Relaxed structures from a DFT study of interstitial F at the Lomer edge dislocation in Si (Fd-3m)

They can include metastable forms and reference structures, such as a clean host or a free molecule. Learned potentials proposed many of the starting structures, and made any amorphous part.

The defect in the dipole's cell (FSi560, net moment 1 μB), relaxed in r2SCAN:
561
Lattice="19.118 -19.3038 -1.9265 19.1181 19.3038 1.9234 0 0 15.3992" pbc="T T T"
Si 19.207 -17.244 0.001
Si 21.221 -15.861 0
Si 17.396 -15.838 0.001
Si 15.891 -11.685 -0.002
Si 19.629 -11.738 -0.001
Si 23.471 -11.728 -0.002
Si 12.127 -11.559 0
Si 25.452 -10.363 -0.002
Si 10.196 -10.292 0
Si 14.05 -10.295 0
Si 17.78 -10.322 -0.001
Si 21.552 -10.343 -0.002
Si 8.277 -6.473 0.001
Si 12.116 -6.473 0
Si 15.824 -6.312 0
Si 19.526 -6.194 -0.001
Si 23.396 -6.162 -0.001
Si 31.332 -6.087 0.033
Si 27.364 -6.025 -0.013
Si 10.196 -5.238 0
Si 6.496 -5.023 0.001
Si 13.897 -5.023 0
Si 17.572 -4.814 -0.001
Si 21.386 -4.801 -0.001
Si 25.283 -4.726 0
Si 33.369 -4.747 0.001
Si 9.002 -1.244 0
Si 11.382 -1.245 0.001
Si 5.418 -0.762 0.001
Si 14.962 -0.762 0
Si 1.553 -0.705 0.002
Si 18.819 -0.703 0.002
Si 35.93 -0.662 0
Si 22.668 -0.648 0.01
Si 31.998 -0.54 0.008
Si 29.394 -4.649 0.058
Si 26.486 -0.415 0.078
Si 18.855 -18.59 1.925
Si 17.582 -14.483 1.925
Si 21.398 -14.491 1.924
Si 19.533 -13.104 1.924
Si 23.398 -13.13 1.924
Si 15.822 -12.999 1.923
Si 10.197 -9.013 1.925
Si 14.05 -9.012 1.925
Si 17.78 -8.987 1.924
Si 21.551 -8.952 1.923
Si 25.454 -8.926 1.922
Si 29.32 -8.927 1.926
Si 8.266 -7.747 1.926
Si 12.127 -7.747 1.925
Si 15.892 -7.624 1.925
Si 19.624 -7.562 1.924
Si 23.469 -7.565 1.924
Si 27.383 -7.473 1.918
Si 10.194 -3.992 1.925
Si 6.585 -3.721 1.926
Si 13.802 -3.723 1.925
Si 17.38 -3.458 1.924
Si 21.201 -3.432 1.924
Si 25.143 -3.332 1.924
Si 33.482 -3.345 1.923
Si 29.321 -3.092 1.907
Si 8.506 -2.477 1.925
Si 11.882 -2.477 1.925
Si 4.991 -2.096 1.926
Si 15.394 -2.096 1.924
Si 19.185 -2.048 1.924
Si 23.035 -2.01 1.925
Si 35.582 -2.016 1.923
Si 27.022 -1.874 1.907
Si 31.587 -1.896 1.923
Si 7.94 1.898 1.926
Si 12.441 1.898 1.926
Si 3.943 2.025 1.926
Si 16.437 2.027 1.927
Si 20.288 2.066 1.93
Si 34.531 2.102 1.925
Si 27.618 2.486 1.921
Si 30.992 2.46 1.911
Si 10.191 3.115 1.926
Si 6.046 3.347 1.925
Si 14.334 3.346 1.926
Si 18.276 3.444 1.927
Si 22.077 3.499 1.94
Si 25.693 3.731 1.926
Si 32.916 3.709 1.918
Si 29.314 3.991 1.921
Si 8.259 7.488 1.925
Si 12.132 7.485 1.926
Si 16.039 7.569 1.926
Si 19.874 7.573 1.927
Si 23.612 7.629 1.926
Si 27.382 7.748 1.924
Si 10.197 8.929 1.926
Si 14.063 8.93 1.927
Si 17.953 8.962 1.926
Si 21.723 8.989 1.925
Si 25.458 9.012 1.925
Si 23.689 12.993 1.925
Si 16.134 13.131 1.931
Si 19.991 13.108 1.927
Si 18.132 14.497 1.925
Si 21.94 14.489 1.925
Si 24.05 2.155 1.962
Si 19.203 -17.246 3.849
Si 21.219 -15.863 3.848
Si 17.392 -15.841 3.849
Si 15.89 -11.687 3.849
Si 19.63 -11.737 3.849
Si 23.472 -11.726 3.848
Si 12.128 -11.56 3.85
Si 25.451 -10.361 3.848
Si 14.05 -10.295 3.85
Si 17.78 -10.323 3.849
Si 21.552 -10.342 3.848
Si 12.115 -6.473 3.85
Si 15.824 -6.311 3.85
Si 19.526 -6.194 3.849
Si 23.393 -6.162 3.848
Si 27.352 -6.024 3.844
Si 31.281 -6.036 3.843
Si 10.195 -5.237 3.85
Si 13.897 -5.023 3.85
Si 17.574 -4.815 3.849
Si 21.389 -4.804 3.849
Si 25.284 -4.734 3.847
Si 33.343 -4.74 3.848
Si 29.315 -4.561 3.838
Si 9.003 -1.243 3.85
Si 14.97 -0.763 3.849
Si 18.839 -0.705 3.85
Si 35.91 -0.665 3.848
Si 26.654 -0.536 3.847
Si 31.966 -0.544 3.848
Si 7.547 0.547 3.85
Si 12.837 0.547 3.85
Si 16.775 0.672 3.849
Si 20.646 0.717 3.849
Si 34.102 0.767 3.847
Si 28.116 1.248 3.844
Si 30.5 1.239 3.846
Si 33.012 5.014 3.844
Si 29.314 5.235 3.848
Si 27.395 6.473 3.849
Si 31.234 6.47 3.848
Si 25.461 10.295 3.85
Si 23.618 11.682 3.85
Si 22.124 15.846 3.85
Si 18.302 15.869 3.85
Si 20.317 17.254 3.849
Si 10.198 -10.292 3.85
Si 8.275 -6.472 3.85
Si 6.493 -5.022 3.85
Si 11.384 -1.245 3.85
Si 5.414 -0.763 3.851
Si 1.545 -0.707 3.851
Si 22.709 -0.659 3.851
Si 3.607 0.671 3.85
Si 24.512 0.779 3.851
Si 10.192 4.576 3.85
Si 6.171 4.745 3.85
Si 14.213 4.743 3.851
Si 18.105 4.813 3.852
Si 21.909 4.842 3.862
Si 25.607 5.031 3.851
Si 8.232 6.041 3.85
Si 12.154 6.038 3.851
Si 16.106 6.169 3.852
Si 19.961 6.212 3.856
Si 23.678 6.317 3.85
Si 14.082 10.343 3.866
Si 17.962 10.35 3.852
Si 21.729 10.322 3.851
Si 16.048 11.73 3.854
Si 19.886 11.742 3.851
Si 12.167 11.778 3.873
Si 18.854 -18.59 5.773
Si 17.582 -14.484 5.772
Si 21.399 -14.491 5.773
Si 19.533 -13.105 5.773
Si 23.399 -13.13 5.773
Si 15.822 -12.999 5.776
Si 10.196 -9.012 5.775
Si 14.049 -9.011 5.774
Si 17.78 -8.987 5.774
Si 21.55 -8.952 5.773
Si 25.451 -8.925 5.773
Si 29.313 -8.92 5.773
Si 8.265 -7.746 5.775
Si 12.127 -7.747 5.775
Si 15.892 -7.624 5.774
Si 19.623 -7.562 5.774
Si 23.468 -7.564 5.773
Si 27.378 -7.472 5.773
Si 10.194 -3.992 5.775
Si 6.585 -3.721 5.775
Si 13.803 -3.722 5.774
Si 17.384 -3.458 5.774
Si 21.209 -3.433 5.773
Si 25.158 -3.336 5.773
Si 33.468 -3.343 5.773
Si 29.317 -3.107 5.773
Si 8.506 -2.476 5.774
Si 11.882 -2.477 5.775
Si 4.989 -2.096 5.775
Si 15.397 -2.096 5.774
Si 19.191 -2.05 5.774
Si 23.049 -2.015 5.773
Si 35.574 -2.019 5.773
Si 27.053 -1.888 5.773
Si 31.573 -1.894 5.773
Si 7.939 1.898 5.774
Si 12.444 1.897 5.774
Si 3.941 2.024 5.775
Si 16.443 2.025 5.774
Si 20.3 2.059 5.773
Si 24.094 2.11 5.774
Si 34.524 2.1 5.772
Si 27.619 2.479 5.773
Si 30.999 2.472 5.773
Si 10.191 3.113 5.774
Si 6.045 3.346 5.774
Si 14.338 3.344 5.775
Si 18.285 3.439 5.773
Si 22.105 3.471 5.774
Si 25.699 3.726 5.773
Si 32.921 3.717 5.773
Si 29.312 3.989 5.773
Si 8.257 7.487 5.776
Si 12.13 7.486 5.777
Si 16.043 7.563 5.782
Si 19.871 7.578 5.776
Si 23.615 7.629 5.774
Si 27.385 7.748 5.774
Si 10.193 8.93 5.777
Si 14.068 8.921 5.786
Si 17.951 8.964 5.777
Si 21.725 8.988 5.775
Si 25.461 9.011 5.774
Si 23.684 12.995 5.774
Si 16.117 13.137 5.775
Si 19.98 13.111 5.775
Si 18.117 14.499 5.774
Si 21.932 14.49 5.774
Si 19.207 -17.244 7.696
Si 21.221 -15.861 7.697
Si 17.396 -15.838 7.696
Si 15.891 -11.685 7.7
Si 19.629 -11.739 7.698
Si 23.471 -11.727 7.698
Si 12.127 -11.559 7.699
Si 25.451 -10.361 7.698
Si 10.196 -10.293 7.699
Si 14.049 -10.296 7.699
Si 17.78 -10.323 7.699
Si 21.551 -10.343 7.698
Si 8.275 -6.472 7.7
Si 12.115 -6.472 7.699
Si 15.824 -6.311 7.699
Si 19.526 -6.194 7.698
Si 23.393 -6.162 7.698
Si 27.352 -6.025 7.702
Si 31.281 -6.036 7.703
Si 10.195 -5.237 7.699
Si 6.493 -5.022 7.699
Si 13.897 -5.023 7.699
Si 17.574 -4.815 7.698
Si 21.389 -4.804 7.698
Si 25.284 -4.733 7.699
Si 33.343 -4.74 7.699
Si 29.315 -4.561 7.708
Si 9.003 -1.243 7.699
Si 11.384 -1.245 7.699
Si 5.414 -0.763 7.7
Si 14.97 -0.763 7.698
Si 1.545 -0.707 7.7
Si 18.839 -0.706 7.698
Si 22.709 -0.659 7.696
Si 35.91 -0.665 7.697
Si 26.654 -0.537 7.7
Si 31.966 -0.544 7.698
Si 7.547 0.547 7.699
Si 12.837 0.547 7.699
Si 3.607 0.671 7.7
Si 16.776 0.672 7.698
Si 20.646 0.717 7.698
Si 24.512 0.778 7.697
Si 34.102 0.767 7.697
Si 28.116 1.248 7.701
Si 30.5 1.239 7.701
Si 10.191 4.574 7.699
Si 6.17 4.744 7.699
Si 14.214 4.742 7.699
Si 18.11 4.806 7.697
Si 21.91 4.841 7.687
Si 25.608 5.03 7.696
Si 33.012 5.014 7.702
Si 29.315 5.235 7.698
Si 8.23 6.038 7.699
Si 12.152 6.037 7.699
Si 16.114 6.158 7.699
Si 19.963 6.21 7.693
Si 23.679 6.315 7.697
Si 27.395 6.473 7.698
Si 31.235 6.469 7.698
Si 21.725 10.324 7.698
Si 25.459 10.296 7.698
Si 14.06 10.371 7.7
Si 17.956 10.353 7.7
Si 16.039 11.737 7.7
Si 19.881 11.745 7.699
Si 23.616 11.683 7.698
Si 12.132 11.828 7.699
Si 22.121 15.846 7.699
Si 18.296 15.869 7.699
Si 20.312 17.253 7.699
Si 18.864 -18.587 9.621
Si 17.581 -14.485 9.624
Si 21.398 -14.492 9.623
Si 19.532 -13.105 9.623
Si 23.398 -13.13 9.623
Si 15.821 -13 9.625
Si 10.196 -9.013 9.624
Si 14.049 -9.011 9.624
Si 17.781 -8.986 9.624
Si 21.551 -8.952 9.623
Si 25.454 -8.926 9.624
Si 29.32 -8.928 9.62
Si 8.265 -7.747 9.624
Si 12.127 -7.748 9.624
Si 15.892 -7.624 9.623
Si 19.624 -7.562 9.623
Si 23.469 -7.565 9.622
Si 27.383 -7.474 9.627
Si 10.194 -3.992 9.624
Si 6.585 -3.721 9.624
Si 13.802 -3.723 9.624
Si 17.38 -3.458 9.623
Si 21.201 -3.432 9.623
Si 25.143 -3.332 9.621
Si 33.482 -3.345 9.623
Si 29.321 -3.093 9.639
Si 8.506 -2.477 9.624
Si 11.882 -2.477 9.624
Si 4.991 -2.096 9.625
Si 15.394 -2.096 9.623
Si 19.185 -2.048 9.624
Si 23.035 -2.01 9.622
Si 35.582 -2.016 9.622
Si 27.022 -1.875 9.639
Si 31.587 -1.896 9.623
Si 7.94 1.898 9.624
Si 12.441 1.897 9.624
Si 3.943 2.025 9.624
Si 16.437 2.026 9.622
Si 20.289 2.064 9.619
Si 34.531 2.102 9.62
Si 24.05 2.154 9.586
Si 27.618 2.486 9.625
Si 30.992 2.459 9.636
Si 10.19 3.114 9.624
Si 6.046 3.346 9.624
Si 14.335 3.345 9.624
Si 18.278 3.441 9.623
Si 22.078 3.498 9.609
Si 25.694 3.731 9.621
Si 32.916 3.709 9.628
Si 29.314 3.991 9.625
Si 8.257 7.487 9.623
Si 12.131 7.485 9.622
Si 16.043 7.562 9.617
Si 19.875 7.571 9.62
Si 23.612 7.628 9.621
Si 27.382 7.748 9.622
Si 10.193 8.93 9.622
Si 14.069 8.921 9.613
Si 17.954 8.959 9.621
Si 21.724 8.988 9.621
Si 25.459 9.011 9.622
Si 23.684 12.995 9.623
Si 16.117 13.137 9.624
Si 19.981 13.111 9.624
Si 18.117 14.499 9.624
Si 21.932 14.489 9.624
Si 19.204 -17.245 11.548
Si 21.22 -15.862 11.548
Si 17.392 -15.841 11.548
Si 15.891 -11.684 11.549
Si 19.629 -11.738 11.548
Si 23.471 -11.728 11.548
Si 12.126 -11.558 11.549
Si 25.452 -10.363 11.548
Si 10.195 -10.293 11.549
Si 14.05 -10.295 11.549
Si 17.781 -10.322 11.549
Si 21.552 -10.343 11.548
Si 8.277 -6.473 11.549
Si 12.115 -6.473 11.549
Si 15.824 -6.312 11.548
Si 19.526 -6.194 11.548
Si 23.396 -6.162 11.547
Si 31.332 -6.087 11.513
Si 10.196 -5.238 11.549
Si 6.496 -5.023 11.549
Si 13.897 -5.023 11.549
Si 17.572 -4.814 11.548
Si 21.386 -4.801 11.549
Si 25.283 -4.726 11.546
Si 33.37 -4.748 11.544
Si 29.394 -4.649 11.488
Si 9.002 -1.244 11.549
Si 11.382 -1.245 11.549
Si 5.418 -0.762 11.549
Si 14.962 -0.763 11.548
Si 1.553 -0.706 11.548
Si 18.82 -0.703 11.546
Si 35.93 -0.662 11.545
Si 22.669 -0.649 11.538
Si 31.998 -0.54 11.537
Si 26.486 -0.415 11.469
Si 7.549 0.548 11.549
Si 12.832 0.548 11.549
Si 3.612 0.672 11.549
Si 16.764 0.674 11.548
Si 20.621 0.723 11.545
Si 34.118 0.769 11.542
Si 24.414 0.854 11.51
Si 10.192 4.576 11.549
Si 6.171 4.745 11.549
Si 14.213 4.743 11.548
Si 18.104 4.812 11.548
Si 21.909 4.839 11.544
Si 25.601 5.033 11.545
Si 29.311 5.239 11.548
Si 8.231 6.04 11.549
Si 12.153 6.038 11.548
Si 16.106 6.169 11.548
Si 19.961 6.21 11.547
Si 23.674 6.319 11.547
Si 27.39 6.474 11.548
Si 31.233 6.471 11.548
Si 14.082 10.343 11.533
Si 17.963 10.347 11.546
Si 21.729 10.321 11.547
Si 25.46 10.294 11.547
Si 16.049 11.729 11.544
Si 19.886 11.742 11.547
Si 23.618 11.682 11.547
Si 12.167 11.778 11.526
Si 22.124 15.845 11.548
Si 18.302 15.869 11.549
Si 20.317 17.254 11.548
Si 27.364 -6.025 11.558
Si 28.091 1.25 11.556
Si 30.484 1.212 11.557
Si 33.011 5.014 11.55
Si 18.864 -18.587 13.476
Si 17.581 -14.485 13.473
Si 21.398 -14.492 13.473
Si 19.532 -13.105 13.473
Si 23.398 -13.131 13.473
Si 15.821 -12.999 13.473
Si 10.196 -9.012 13.474
Si 14.05 -9.011 13.474
Si 17.781 -8.985 13.474
Si 21.552 -8.951 13.473
Si 25.453 -8.928 13.473
Si 29.324 -8.928 13.473
Si 8.265 -7.747 13.475
Si 12.127 -7.747 13.474
Si 15.893 -7.623 13.474
Si 19.625 -7.561 13.473
Si 23.471 -7.564 13.473
Si 27.386 -7.483 13.473
Si 10.195 -3.993 13.474
Si 6.593 -3.723 13.474
Si 13.797 -3.724 13.474
Si 30.14 -3.643 13.472
Si 17.362 -3.46 13.473
Si 21.155 -3.432 13.473
Si 33.613 -3.363 13.473
Si 25.016 -3.343 13.473
Si 8.509 -2.477 13.474
Si 11.879 -2.477 13.475
F 28.125 -2.155 13.476
Si 5.004 -2.096 13.475
Si 15.383 -2.095 13.474
Si 19.157 -2.045 13.474
Si 22.963 -1.994 13.474
Si 35.663 -2.018 13.472
Si 31.787 -1.906 13.472
Si 26.57 -1.614 13.474
Si 7.94 1.898 13.474
Si 12.441 1.898 13.474
Si 3.942 2.025 13.475
Si 16.435 2.027 13.474
Si 20.286 2.066 13.474
Si 24.055 2.147 13.474
Si 34.525 2.1 13.472
Si 27.607 2.496 13.473
Si 30.982 2.461 13.473
Si 10.19 3.115 13.474
Si 6.046 3.347 13.474
Si 14.333 3.347 13.474
Si 18.274 3.444 13.474
Si 22.079 3.493 13.474
Si 25.684 3.737 13.473
Si 32.911 3.707 13.473
Si 29.308 3.994 13.473
Si 8.259 7.488 13.474
Si 12.132 7.485 13.473
Si 16.039 7.569 13.474
Si 19.874 7.573 13.474
Si 23.611 7.629 13.473
Si 27.381 7.748 13.473
Si 10.197 8.929 13.473
Si 14.063 8.93 13.472
Si 17.953 8.962 13.474
Si 21.723 8.989 13.473
Si 25.458 9.012 13.473
Si 23.688 12.993 13.472
Si 16.134 13.13 13.468
Si 19.991 13.107 13.472
Si 18.133 14.497 13.473
Si 21.94 14.489 13.473
Si 7.549 0.548 15.4
Si 12.832 0.549 15.4
Si 3.612 0.672 15.401
Si 16.764 0.675 15.4
Si 20.62 0.725 15.402
Si 34.118 0.77 15.402
Si 24.413 0.855 15.437
Si 28.09 1.25 15.39
Si 30.484 1.212 15.389
Si 10.192 4.576 15.399
Si 6.171 4.745 15.399
Si 14.213 4.743 15.4
Si 18.104 4.813 15.4
Si 21.909 4.84 15.403
Si 25.601 5.033 15.401
Si 33.011 5.014 15.395
Si 29.311 5.239 15.398
Si 8.232 6.04 15.399
Si 12.153 6.039 15.399
Si 16.106 6.169 15.4
Si 19.961 6.211 15.401
Si 23.674 6.319 15.4
Si 27.39 6.474 15.398
Si 31.233 6.471 15.397
Si 21.727 10.323 15.399
Si 25.46 10.295 15.398
Si 14.068 10.363 15.399
Si 17.96 10.35 15.4
Si 16.046 11.735 15.399
Si 19.885 11.744 15.399
Si 23.617 11.682 15.398
Si 12.148 11.813 15.399
Si 22.146 15.843 15.399
Si 18.357 15.862 15.399
Si 20.347 17.253 15.398
